Relaxed point defects in Ti3O3N2 (Cmcm)

Each is one defect in a periodic cell, named by the atoms that it adds and removes. Nearby atoms may have rearranged, and its site needn't be the most stable one. Unless it was free, the lattice is the bulk crystal's, which may come from another functional.

Al in place of one Ti atom (AlN20O30Ti29, charge +1), loosely relaxed in r2SCAN:
80
Lattice="0 -9.7488 0 0 0 9.8323 -9.5342 -4.8744 0" pbc="T T T"
Ti -3.841 -11.16 0.52
Ti -9.527 -6.264 0.517
Ti -5.703 -6.271 0.52
Ti -1.909 -6.267 0.503
Ti -7.654 -11.147 0.556
N -3.815 -6.756 0.741
N -1.917 -1.863 0.743
N -5.746 -11.625 0.808
N -7.621 -6.753 0.752
N -0.023 -6.757 0.796
O -3.761 -9.31 1.142
O -1.948 -4.427 1.131
O -7.607 -9.305 1.172
O -0.087 -9.31 1.193
O -5.74 -4.445 1.178
Ti -7.64 -7.842 2.44
Ti -3.838 -7.846 2.443
O -5.727 -7.3 2.445
Ti -1.939 -2.902 2.429
Ti -5.766 -12.671 2.482
Ti -0.07 -7.879 2.48
O -1.949 -7.26 2.452
O -3.845 -2.432 2.474
O -0.003 -2.411 2.456
O -7.725 -12.138 2.559
O -3.896 -9.33 3.722
O -1.838 -4.374 3.708
O -9.374 -14.259 3.751
O -7.763 -9.374 3.764
O -5.729 -4.444 3.76
N -1.924 -1.849 4.141
N -5.77 -11.619 4.188
N -7.624 -6.809 4.162
N -3.859 -6.794 4.191
Ti -2.058 -6.14 4.282
Ti -0.011 -1.446 4.329
Ti -3.819 -11.139 4.383
N -0.223 -6.879 4.39
Ti -5.773 -6.252 4.356
Ti -7.648 -11.206 4.455
Al -9.262 -13.536 5.408
Ti -7.697 -8.405 5.422
Ti -3.99 -8.356 5.446
N -1.192 -7.538 5.359
Ti -5.731 -3.495 5.482
Ti -1.931 -3.439 5.466
N -7.628 -12.785 5.737
N -5.755 -7.957 5.671
N -3.836 -2.964 5.669
N -0.018 -3.028 5.684
O -2.148 -5.248 6.031
O -7.603 -10.209 6.113
O -3.725 -10.165 6.071
O -9.527 -5.365 6.088
O -5.754 -5.346 6.059
O -3.691 -7.394 7.177
Ti -1.757 -6.702 7.321
O -5.708 -12.214 7.396
Ti -7.604 -11.686 7.426
Ti -3.813 -11.671 7.372
O -7.609 -7.317 7.376
Ti -9.516 -6.807 7.372
Ti -5.699 -6.827 7.387
O -1.909 -2.45 7.368
O -9.48 -12.075 7.592
O -1.821 -5.293 8.613
O -7.605 -10.185 8.709
O -3.854 -10.19 8.667
O -9.519 -5.294 8.682
O -5.673 -5.314 8.654
N -5.679 -7.865 9.031
N -1.914 -7.839 9.024
N -7.606 -12.76 9.137
N -9.519 -7.863 9.081
N -3.813 -2.989 9.087
Ti -3.768 -8.359 9.293
Ti -7.617 -8.337 9.294
Ti -0.007 -8.323 9.302
Ti -5.722 -3.487 9.332
Ti -1.907 -3.451 9.302

Al in place of one Ti atom (AlN20O30Ti29, charge +3), loosely relaxed in r2SCAN:
80
Lattice="0 -9.7488 0 0 0 9.8323 -9.5342 -4.8744 0" pbc="T T T"
Ti -3.863 -11.164 0.543
Ti -7.666 -11.134 0.515
Ti -9.511 -6.335 0.491
Ti -5.704 -6.273 0.539
Ti -1.915 -6.273 0.636
N -7.613 -6.767 0.745
N -1.926 -1.858 0.73
N -5.779 -11.642 0.775
N -3.81 -6.756 0.809
N -0.009 -6.8 0.767
O -7.617 -9.321 1.155
O -3.8 -9.324 1.181
O -0.047 -9.346 1.158
O -5.764 -4.447 1.164
O -1.921 -4.422 1.173
Ti -0.01 -7.996 2.347
Ti -7.64 -7.838 2.444
Ti -5.75 -2.954 2.441
Ti -1.944 -2.877 2.43
O -3.843 -2.406 2.435
Ti -3.848 -7.858 2.48
O -5.729 -7.301 2.469
O -1.881 -7.281 2.512
O -0.008 -2.402 2.452
O -7.711 -12.184 2.568
O -7.705 -9.347 3.739
O -1.99 -4.333 3.718
O -9.362 -14.197 3.804
O -3.884 -9.333 3.76
O -5.676 -4.457 3.755
N -5.704 -11.62 4.147
N -7.641 -6.788 4.16
N -3.862 -6.828 4.231
N -1.923 -1.852 4.155
Ti -2.143 -6.057 4.291
Ti -0.026 -1.44 4.331
Ti -7.498 -11.158 4.379
Ti -3.798 -11.13 4.393
N -0.17 -6.532 4.372
Ti -5.791 -6.257 4.357
N -0.793 -7.377 5.048
Ti -7.711 -8.398 5.427
Al -9.128 -13.602 5.518
Ti -4.058 -8.377 5.488
Ti -5.694 -3.513 5.466
Ti -1.944 -3.438 5.5
N -7.574 -12.738 5.669
N -5.794 -7.952 5.694
N -3.829 -2.965 5.695
N -0.032 -3.024 5.673
O -2.092 -5.319 6.043
O -7.624 -10.201 6.074
O -3.722 -10.168 6.095
O -5.785 -5.337 6.064
O -0.054 -0.511 6.109
O -3.69 -7.389 7.192
O -5.724 -12.186 7.397
Ti -7.609 -11.687 7.372
Ti -3.822 -11.667 7.392
O -0.073 -7.356 7.387
O -7.626 -7.32 7.388
Ti -5.735 -6.813 7.407
O -1.919 -2.482 7.391
Ti -0.001 -1.964 7.382
Ti -1.872 -6.669 7.535
O -7.656 -10.192 8.665
O -3.85 -10.184 8.687
O -5.679 -5.321 8.659
O -1.873 -5.292 8.698
O 0.001 -0.449 8.675
N -7.654 -12.762 9.048
N -5.676 -7.868 9.046
N -9.527 -7.889 9.093
N -1.936 -7.836 9.1
N -3.837 -2.999 9.097
Ti -0.016 -8.351 9.223
Ti -7.609 -8.358 9.289
Ti -3.798 -8.386 9.34
Ti -5.745 -3.483 9.301
Ti -1.938 -3.424 9.338

Al in place of one Ti atom (AlN20O30Ti29, atomic moments summing to 0.7 μB), loosely relaxed in r2SCAN:
80
Lattice="0 -9.7488 0 0 0 9.8323 -9.5342 -4.8744 0" pbc="T T T"
Ti -7.634 -11.151 0.525
Ti -3.819 -11.16 0.505
Ti -5.715 -6.285 0.507
Ti -1.898 -6.277 0.524
Ti 0 -1.414 0.525
N -5.724 -11.633 0.746
N -7.623 -6.759 0.744
N -3.811 -6.76 0.749
N -1.913 -1.884 0.744
N 0 -6.764 0.765
O -9.529 -14.206 1.188
O -7.622 -9.316 1.153
O -3.805 -9.321 1.151
O -5.721 -4.448 1.15
O -1.904 -4.44 1.154
Ti -7.638 -7.806 2.446
Ti -3.816 -7.821 2.444
Ti -5.733 -2.947 2.442
Ti -1.911 -2.933 2.443
O 0.001 -2.4 2.447
O -7.629 -12.174 2.451
Ti -0.006 -7.848 2.464
O -5.718 -7.312 2.453
O -1.902 -7.293 2.46
O -3.815 -2.439 2.45
O -7.675 -9.306 3.741
O -3.793 -9.317 3.743
O -5.729 -4.442 3.742
O -1.849 -4.437 3.743
O -0.002 -9.222 3.856
N -5.719 -11.626 4.147
N -9.528 -11.535 4.142
N -7.632 -6.741 4.144
N -1.902 -1.869 4.142
N -3.814 -6.752 4.151
Ti -3.805 -11.158 4.381
Ti -7.585 -11.126 4.397
Ti -5.726 -6.279 4.388
Ti -1.941 -6.26 4.397
Ti 0.001 -1.343 4.384
Ti -3.769 -8.36 5.425
Ti -7.627 -8.337 5.436
Ti -5.757 -3.48 5.425
Ti -1.896 -3.468 5.431
N -7.695 -12.749 5.628
Al -0.001 -8.452 5.591
N -1.842 -7.88 5.636
N -5.708 -7.875 5.659
N -9.53 -7.846 5.663
N -3.817 -3.006 5.654
O -7.579 -10.175 6.078
O -3.799 -10.192 6.068
O -5.74 -5.311 6.07
O -1.948 -5.305 6.08
O 0.001 -0.425 6.116
O -5.742 -12.22 7.339
O -3.788 -7.339 7.347
O -9.53 -12.279 7.356
Ti -7.633 -11.694 7.364
O -7.622 -7.328 7.363
Ti -9.525 -6.795 7.355
Ti -5.703 -6.828 7.357
Ti -1.887 -6.823 7.359
O -1.907 -2.454 7.362
Ti -3.811 -1.952 7.353
O -7.659 -10.196 8.66
O -3.823 -10.196 8.655
O -5.714 -5.322 8.657
O -1.879 -5.321 8.662
O -0.002 -0.441 8.686
N -7.627 -12.753 9.067
N -9.531 -7.876 9.067
N -5.711 -7.883 9.054
N -1.899 -7.879 9.069
N -3.817 -3.008 9.052
Ti -9.532 -13.237 9.306
Ti -7.629 -8.356 9.29
Ti -3.804 -8.359 9.297
Ti -5.724 -3.487 9.296
Ti -1.9 -3.484 9.289

Al in place of one Ti atom (AlN20O30Ti29, charge +2, atomic moments summing to 0.7 μB), loosely relaxed in r2SCAN:
80
Lattice="0 -9.7488 0 0 0 9.8323 -9.5342 -4.8744 0" pbc="T T T"
Ti -3.851 -11.156 0.528
Ti -7.655 -11.138 0.538
Ti -9.518 -6.284 0.503
Ti -5.709 -6.268 0.529
Ti -1.921 -6.269 0.57
N -1.921 -1.855 0.74
N -5.758 -11.63 0.795
N -7.621 -6.756 0.75
N -3.819 -6.753 0.766
N -0.015 -6.767 0.788
O -1.939 -4.422 1.15
O -7.604 -9.311 1.163
O -3.782 -9.312 1.155
O -0.078 -9.312 1.181
O -5.748 -4.442 1.173
Ti -0.049 -7.918 2.42
Ti -7.641 -7.848 2.442
Ti -1.94 -2.885 2.43
Ti -5.752 -12.685 2.459
Ti -3.844 -7.852 2.459
O -5.728 -7.3 2.453
O -1.932 -7.271 2.457
O -3.844 -2.419 2.461
O -0.004 -2.411 2.452
O -7.715 -12.154 2.563
O -3.889 -9.331 3.737
O -1.892 -4.356 3.716
O -9.343 -14.247 3.758
O -7.766 -9.374 3.753
O -5.703 -4.448 3.761
N -1.921 -1.845 4.146
N -5.751 -11.608 4.173
N -7.626 -6.813 4.159
N -3.856 -6.809 4.206
Ti -2.087 -6.096 4.286
Ti -0.009 -1.453 4.323
Ti -7.578 -11.207 4.415
Ti -3.807 -11.133 4.386
N -0.259 -6.828 4.388
Ti -5.78 -6.256 4.35
N -1.059 -7.529 5.252
Al -9.185 -13.581 5.429
Ti -7.702 -8.417 5.422
Ti -4.02 -8.359 5.464
Ti -5.71 -3.507 5.482
Ti -1.934 -3.434 5.488
N -7.603 -12.766 5.709
N -5.771 -7.958 5.681
N -3.834 -2.96 5.677
N -0.022 -3.033 5.682
O -2.12 -5.268 6.04
O -7.6 -10.21 6.097
O -3.719 -10.164 6.079
O -9.523 -5.384 6.092
O -5.769 -5.343 6.06
O -3.692 -7.386 7.181
O -5.714 -12.206 7.395
Ti -7.61 -11.679 7.402
Ti -3.817 -11.665 7.378
O -7.615 -7.324 7.386
Ti -9.518 -6.822 7.373
Ti -5.713 -6.82 7.393
Ti -1.804 -6.667 7.433
O -1.913 -2.459 7.378
O -9.526 -12.101 7.527
O -7.623 -10.185 8.691
O -3.856 -10.183 8.673
O -9.523 -5.298 8.678
O -5.679 -5.315 8.656
O -1.856 -5.288 8.65
N -5.679 -7.862 9.038
N -7.623 -12.756 9.103
N -9.523 -7.868 9.091
N -1.926 -7.827 9.053
N -3.822 -2.987 9.092
Ti -3.785 -8.366 9.31
Ti -7.615 -8.341 9.29
Ti -0.008 -8.325 9.272
Ti -5.73 -3.485 9.313
Ti -1.921 -3.428 9.325
